Relaxed structures from a DFT study of gaseous FeBr2; name: iron dibromide

They can include metastable forms and fragments. An ion may have rearranged or come apart. Learned potentials proposed many of the starting structures.

The neutral form of FeBr2 (2 Br and 1 Fe atoms, quintet), relaxed in ωB97X-D3(BJ):
3
pbc="F F F"
Fe 0 0 0
Br 2.132 -0.194 0.783
Br -2.132 0.194 -0.783

The cation of FeBr2 (2 Br and 1 Fe atoms, charge +1, sextet), relaxed in ωB97X-D3(BJ):
3
pbc="F F F"
Fe 0.141 -0.225 -0.425
Br 1.844 -0.06 0.936
Br -1.984 0.285 -0.511

The anion of FeBr2 (2 Br and 1 Fe atoms, charge -1, quartet), relaxed in ωB97X-D3(BJ):
3
pbc="F F F"
Fe 0 -0.001 0
Br 2.178 -0.184 0.834
Br -2.178 0.186 -0.834
